Relaxed structures from a DFT study of one Na atom on free-standing monolayer 1H-MoTe2 with one Te vacancy in the upper face

They can include metastable forms and reference structures, such as a clean host or a free molecule. Learned potentials proposed many of the starting structures, and made any amorphous part.

A slab (Mo21NaTe41, net moment 1 μB), relaxed in r2SCAN+rVV10:
63
Lattice="15.928 3.0653 0 -10.6187 12.2614 0 0 0 18" pbc="T T F"
Te 15.907 3.087 6.743
Te -1.783 3.117 6.836
Te 7.084 12.273 6.839
Te 1.774 3.063 6.882
Te 5.308 3.096 6.933
Te 8.851 3.104 6.926
Te 12.391 3.112 6.872
Te 3.542 6.147 6.929
Te -3.542 6.164 6.909
Te 0.005 6.171 6.908
Te 7.08 6.156 6.935
Te 10.616 6.169 6.922
Te -5.305 9.229 6.906
Te -1.769 9.234 6.91
Te 1.777 9.232 6.914
Te 5.309 9.217 6.926
Te 8.844 9.223 6.918
Te -7.106 12.312 6.877
Te -3.553 12.304 6.919
Te -0.007 12.297 6.908
Te 3.549 12.293 6.871
Mo 1.645 0.975 8.615
Mo 14.246 4.15 8.579
Mo 5.375 13.381 8.579
Mo 5.274 1.048 8.711
Mo -3.518 4.111 8.697
Mo -0.006 4.086 8.664
Mo 3.52 4.089 8.715
Mo 7.082 4.114 8.732
Mo 10.638 4.127 8.706
Mo -5.314 7.182 8.706
Mo -1.775 7.185 8.703
Mo 1.774 7.188 8.712
Mo 5.309 7.173 8.728
Mo 8.849 7.19 8.725
Mo -7.113 10.264 8.663
Mo -3.541 10.257 8.706
Mo 0.004 10.253 8.707
Mo 3.549 10.264 8.701
Mo 7.077 10.275 8.701
Mo -1.775 13.319 8.714
Mo 1.785 13.328 8.673
Te 12.506 3.116 10.436
Te 3.61 12.386 10.436
Te -1.717 3.037 10.473
Te 1.698 2.996 10.459
Te 5.294 3.083 10.516
Te 8.876 3.097 10.514
Te -0.001 6.135 10.477
Te 3.523 6.141 10.512
Te -3.536 6.154 10.497
Te 7.082 6.161 10.525
Te 10.639 6.166 10.503
Te -5.336 9.246 10.477
Te -1.77 9.23 10.5
Te 1.78 9.244 10.503
Te 5.31 9.242 10.502
Te 8.84 9.25 10.507
Te -7.199 12.279 10.464
Te -3.56 12.295 10.504
Te 0.023 12.309 10.488
Te 7.047 12.374 10.472
Na 15.865 3.077 11.257

A slab (Mo21NaTe41, net moment 1 μB), relaxed in r2SCAN+rVV10:
63
Lattice="15.928 3.0653 0 -10.6187 12.2614 0 0 0 18" pbc="T T F"
Na 5.28 13.219 6.026
Te 15.903 3.086 8.219
Te 1.779 3.046 8.32
Te -1.792 3.097 8.279
Te 12.369 3.082 8.306
Te 3.521 12.247 8.338
Te 7.114 12.227 8.304
Te -7.089 12.284 8.313
Te 5.309 3.065 8.382
Te 8.84 3.067 8.37
Te -3.54 6.138 8.362
Te 0.002 6.133 8.366
Te 3.538 6.117 8.375
Te 7.08 6.121 8.382
Te 10.614 6.137 8.374
Te -5.289 9.197 8.361
Te -1.763 9.199 8.365
Te 1.766 9.188 8.362
Te 5.308 9.175 8.371
Te 8.855 9.182 8.367
Te -3.547 12.266 8.365
Te -0.021 12.263 8.36
Mo 1.676 0.961 10.047
Mo 14.21 4.122 10.014
Mo 5.372 13.339 10.014
Mo -0.006 4.042 10.113
Mo -3.514 4.084 10.145
Mo 10.629 4.085 10.146
Mo -7.099 10.242 10.11
Mo 3.543 10.218 10.144
Mo 7.08 10.23 10.143
Mo 1.769 13.31 10.118
Mo 3.516 4.063 10.158
Mo 7.083 4.082 10.178
Mo -5.313 7.15 10.159
Mo 5.307 7.139 10.172
Mo -1.775 7.155 10.158
Mo 1.774 7.155 10.163
Mo 8.846 7.158 10.173
Mo -3.531 10.225 10.159
Mo 0.007 10.22 10.16
Mo -5.338 13.27 10.152
Mo -1.783 13.286 10.163
Te 1.702 2.95 11.907
Te -1.719 2.985 11.92
Te 12.504 3.094 11.885
Te 0 6.09 11.927
Te 10.642 6.126 11.946
Te -5.335 9.218 11.929
Te 5.309 9.212 11.946
Te -7.202 12.258 11.909
Te 0.022 12.283 11.938
Te 3.615 12.362 11.869
Te 7.04 12.35 11.906
Te 5.289 3.046 11.957
Te 8.873 3.065 11.964
Te -3.535 6.119 11.952
Te 3.524 6.105 11.962
Te 7.079 6.127 11.974
Te -1.764 9.198 11.957
Te 1.784 9.21 11.956
Te 8.837 9.217 11.958
Te -3.563 12.264 11.958

A slab (Mo21NaTe41, net moment 1 μB), relaxed in r2SCAN+rVV10:
63
Lattice="15.928 3.0653 0 -10.6187 12.2614 0 0 0 18" pbc="T T F"
Na 3.381 14.22 6.007
Te 5.3 15.323 8.209
Te 1.782 3.045 8.34
Te -1.783 3.095 8.299
Te 7.095 12.239 8.304
Te -7.089 12.281 8.337
Te 5.309 3.065 8.396
Te 8.835 3.069 8.391
Te 12.379 3.093 8.368
Te -3.541 6.135 8.382
Te 0.005 6.138 8.375
Te 3.542 6.12 8.394
Te 7.08 6.125 8.405
Te 10.607 6.15 8.388
Te -5.299 9.198 8.376
Te -1.767 9.198 8.383
Te 1.767 9.189 8.378
Te 5.317 9.175 8.391
Te 8.846 9.197 8.39
Te 3.555 12.244 8.366
Te -3.547 12.267 8.387
Te -0.012 12.26 8.376
Mo 14.259 4.129 10.038
Mo 5.389 13.353 10.039
Mo 1.657 0.952 10.061
Mo -0.003 4.054 10.127
Mo -7.108 10.234 10.129
Mo 1.775 13.29 10.143
Mo 5.282 1.016 10.172
Mo -3.517 4.075 10.163
Mo 3.521 4.063 10.175
Mo 7.079 4.08 10.197
Mo 10.615 4.103 10.165
Mo -1.769 7.15 10.174
Mo 5.309 7.142 10.194
Mo -5.311 7.155 10.178
Mo 1.772 7.155 10.178
Mo 8.847 7.163 10.193
Mo -3.537 10.224 10.177
Mo 0.007 10.221 10.176
Mo 3.545 10.21 10.161
Mo 7.074 10.247 10.168
Mo -1.773 13.287 10.182
Te 1.702 2.947 11.917
Te -1.708 2.991 11.941
Te 12.516 3.1 11.887
Te 0.003 6.093 11.948
Te -5.338 9.22 11.949
Te -7.21 12.26 11.921
Te 3.626 12.354 11.887
Te 7.04 12.358 11.94
Te 5.287 3.048 11.98
Te 8.873 3.066 11.983
Te -3.533 6.117 11.966
Te 3.522 6.106 11.979
Te 7.081 6.129 11.993
Te 10.64 6.133 11.971
Te -1.766 9.196 11.971
Te 1.782 9.208 11.973
Te 5.309 9.213 11.97
Te 8.836 9.226 11.977
Te -3.561 12.265 11.973
Te 0.025 12.278 11.962

A slab (Mo21NaTe41, net moment 1 μB), relaxed in r2SCAN+rVV10:
63
Lattice="15.928 3.0653 0 -10.6187 12.2614 0 0 0 18" pbc="T T F"
Na -0.015 2.13 6.005
Te -10.592 12.23 8.213
Te 1.799 3.09 8.331
Te 12.408 3.078 8.346
Te 3.517 12.225 8.294
Te 7.068 12.247 8.339
Te -7.068 12.265 8.33
Te -1.79 3.033 8.38
Te 5.335 3.072 8.391
Te 8.863 3.072 8.401
Te -3.549 6.128 8.387
Te -0.007 6.14 8.378
Te 3.55 6.145 8.386
Te 7.083 6.137 8.407
Te 10.606 6.132 8.4
Te -5.311 9.189 8.378
Te -1.78 9.194 8.386
Te 1.762 9.191 8.381
Te 5.306 9.193 8.39
Te 8.845 9.194 8.395
Te -3.543 12.262 8.386
Te -0.014 12.256 8.378
Mo 1.699 1.026 10.036
Mo 5.225 13.335 10.027
Mo 14.281 3.989 10.077
Mo 0.004 4.064 10.137
Mo -7.1 10.229 10.139
Mo 1.8 13.29 10.128
Mo 5.292 1.023 10.166
Mo 3.537 4.085 10.162
Mo 7.093 4.093 10.196
Mo 10.658 4.086 10.18
Mo -5.311 7.149 10.185
Mo -1.777 7.145 10.179
Mo 1.77 7.148 10.177
Mo 12.389 7.14 10.174
Mo 5.302 7.154 10.194
Mo 8.849 7.16 10.201
Mo -3.549 10.218 10.18
Mo -0.002 10.211 10.176
Mo 3.531 10.241 10.162
Mo 7.067 10.229 10.17
Mo -1.774 13.283 10.183
Te -1.708 2.949 11.916
Te 1.724 2.98 11.923
Te 12.525 3.05 11.932
Te -7.203 12.279 11.906
Te 0.03 12.275 11.949
Te 3.575 12.346 11.937
Te 6.981 12.367 11.891
Te 5.297 3.058 11.969
Te 8.883 3.063 11.981
Te -3.536 6.112 11.979
Te -0.003 6.096 11.955
Te 3.526 6.111 11.978
Te 7.077 6.136 11.995
Te 10.639 6.124 11.985
Te -5.346 9.212 11.961
Te -1.776 9.194 11.974
Te 1.776 9.205 11.968
Te 5.296 9.222 11.971
Te 8.833 9.224 11.986
Te -3.563 12.264 11.974

A slab (Mo21NaTe41, net moment 1 μB), relaxed in r2SCAN+rVV10:
63
Lattice="15.928 3.0653 0 -10.6187 12.2614 0 0 0 18" pbc="T T F"
Na 4.94 15.164 6.696
Te -1.79 3.121 7.531
Te 12.367 3.088 7.549
Te 3.494 6.25 7.524
Te -3.462 12.184 7.526
Te 7.149 12.189 7.518
Te 3.576 12.298 7.547
Te 8.743 3.033 7.596
Te 1.62 3.171 7.625
Te -3.537 6.104 7.592
Te 7 6.061 7.607
Te -0.017 6.219 7.613
Te -5.244 9.117 7.625
Te 8.847 9.13 7.6
Te -1.756 9.195 7.587
Te 1.748 9.245 7.578
Te -7.064 12.083 7.634
Te 10.582 6.08 7.661
Te 5.289 9.213 7.666
Te 0.039 12.301 7.676
Te 5.08 2.944 7.752
Mo 6.987 4.028 9.413
Mo 10.553 3.969 9.399
Mo -3.517 4.084 9.4
Mo -0.159 4.213 9.419
Mo 13.943 4.27 9.41
Mo 3.333 4.386 9.424
Mo -5.288 7.066 9.402
Mo 5.252 7.111 9.404
Mo 8.762 7.105 9.401
Mo -1.8 7.19 9.406
Mo 1.787 7.238 9.41
Mo -7.062 10.008 9.419
Mo -3.475 10.216 9.411
Mo -0.001 10.192 9.405
Mo 7.133 10.223 9.401
Mo 3.456 10.287 9.397
Mo -5.152 12.977 9.425
Mo 5.416 13.012 9.404
Mo -1.833 13.284 9.408
Mo 1.893 13.371 9.4
Mo 3.004 1.741 9.468
Te 0.458 0.266 9.651
Te 5.093 2.951 11.108
Te 10.585 6.077 11.139
Te 5.287 9.221 11.136
Te 0.051 12.305 11.133
Te 8.76 3.037 11.218
Te 12.375 3.092 11.25
Te -3.54 6.098 11.212
Te 7.005 6.07 11.205
Te -0.024 6.231 11.211
Te -5.239 9.102 11.196
Te 8.845 9.13 11.201
Te -1.751 9.194 11.228
Te 1.758 9.258 11.232
Te 3.588 12.304 11.245
Te -1.81 3.118 11.282
Te 1.626 3.243 11.265
Te 3.503 6.268 11.302
Te -7.001 12.052 11.257
Te -3.444 12.182 11.304
Te 7.134 12.176 11.291

A slab (Mo21NaTe41, net moment 1 μB), relaxed in r2SCAN+rVV10:
63
Lattice="15.928 3.0653 0 -10.6187 12.2614 0 0 0 18" pbc="T T F"
Na 5.246 15.293 6.744
Te -1.716 3.006 7.527
Te 1.698 2.965 7.541
Te 5.294 3.052 7.486
Te 8.876 3.065 7.487
Te -3.536 6.123 7.504
Te -0.001 6.104 7.525
Te 3.523 6.109 7.489
Te 7.082 6.129 7.476
Te 10.639 6.134 7.499
Te -5.335 9.214 7.524
Te -1.77 9.199 7.5
Te 1.78 9.212 7.498
Te 5.31 9.209 7.5
Te 8.84 9.218 7.493
Te -7.199 12.248 7.537
Te -3.56 12.263 7.496
Te 0.022 12.277 7.513
Te 7.048 12.341 7.527
Te 12.507 3.085 7.564
Te 3.609 12.353 7.563
Mo 5.274 1.016 9.29
Mo -3.516 4.079 9.304
Mo -0.006 4.054 9.337
Mo 3.519 4.058 9.287
Mo 7.083 4.082 9.269
Mo 10.638 4.094 9.295
Mo -5.314 7.149 9.295
Mo 5.309 7.141 9.274
Mo -1.776 7.155 9.299
Mo 1.775 7.158 9.289
Mo 8.848 7.159 9.276
Mo -7.114 10.232 9.337
Mo -3.54 10.226 9.295
Mo 0.004 10.22 9.295
Mo 3.548 10.233 9.299
Mo 7.078 10.243 9.299
Mo -1.776 13.288 9.286
Mo 1.786 13.296 9.327
Mo 1.646 0.945 9.386
Mo 14.246 4.118 9.421
Mo 5.374 13.347 9.42
Te 1.774 3.032 11.12
Te 5.308 3.064 11.067
Te 8.851 3.073 11.075
Te 12.391 3.08 11.128
Te -3.542 6.133 11.093
Te 0.005 6.14 11.092
Te 3.542 6.116 11.073
Te 7.08 6.125 11.067
Te 10.616 6.137 11.078
Te -5.306 9.198 11.094
Te -1.769 9.203 11.092
Te 1.778 9.201 11.088
Te 5.309 9.185 11.074
Te 8.844 9.191 11.083
Te -7.106 12.28 11.124
Te -3.553 12.273 11.082
Te -0.007 12.266 11.092
Te 3.549 12.261 11.13
Te -1.783 3.085 11.166
Te 7.084 12.241 11.162
Te 5.288 15.316 11.256

A slab (Mo21Te41), relaxed in r2SCAN+rVV10:
62
Lattice="15.928 3.0653 0 -10.6187 12.2614 0 0 0 18" pbc="T T F"
Te -1.705 2.948 7.148
Te 5.297 3.05 7.089
Te 8.885 3.064 7.086
Te -3.534 6.116 7.1
Te -0.002 6.079 7.125
Te 3.518 6.101 7.087
Te 7.079 6.132 7.073
Te 10.638 6.13 7.089
Te -5.355 9.225 7.125
Te -1.771 9.197 7.103
Te 1.779 9.21 7.099
Te 5.3 9.216 7.089
Te 8.831 9.231 7.086
Te -7.214 12.266 7.149
Te -3.557 12.265 7.1
Te 0.046 12.288 7.125
Te 3.609 12.377 7.149
Te 1.705 2.937 7.153
Te 12.532 3.075 7.152
Te 6.998 12.384 7.153
Mo 5.281 1.02 8.898
Mo 0 4.03 8.943
Mo 3.526 4.057 8.893
Mo 7.091 4.085 8.87
Mo 10.652 4.092 8.892
Mo -1.773 7.145 8.895
Mo 1.774 7.148 8.889
Mo 5.3 7.145 8.87
Mo 12.405 7.131 8.898
Mo -5.318 7.152 8.889
Mo 8.845 7.166 8.869
Mo -7.13 10.248 8.944
Mo -3.546 10.226 8.895
Mo 0.008 10.22 8.895
Mo 3.549 10.244 8.898
Mo 7.058 10.247 8.893
Mo -1.768 13.292 8.889
Mo 1.82 13.314 8.943
Mo 1.624 0.931 9.005
Mo 14.31 4.008 9.005
Mo 5.301 13.456 9.005
Te -1.781 3.028 10.73
Te 1.783 3.022 10.725
Te 5.319 3.069 10.673
Te 8.86 3.076 10.675
Te 12.419 3.1 10.725
Te -3.544 6.123 10.684
Te 0.002 6.125 10.692
Te 3.541 6.117 10.675
Te 7.079 6.132 10.66
Te 10.611 6.14 10.672
Te -5.316 9.198 10.692
Te -1.77 9.197 10.687
Te 1.778 9.198 10.685
Te 5.305 9.188 10.672
Te 8.834 9.203 10.675
Te -7.107 12.292 10.73
Te -3.546 12.27 10.685
Te 0.004 12.268 10.691
Te 3.577 12.271 10.73
Te 7.033 12.273 10.725
Te -0.001 0.001 10.927
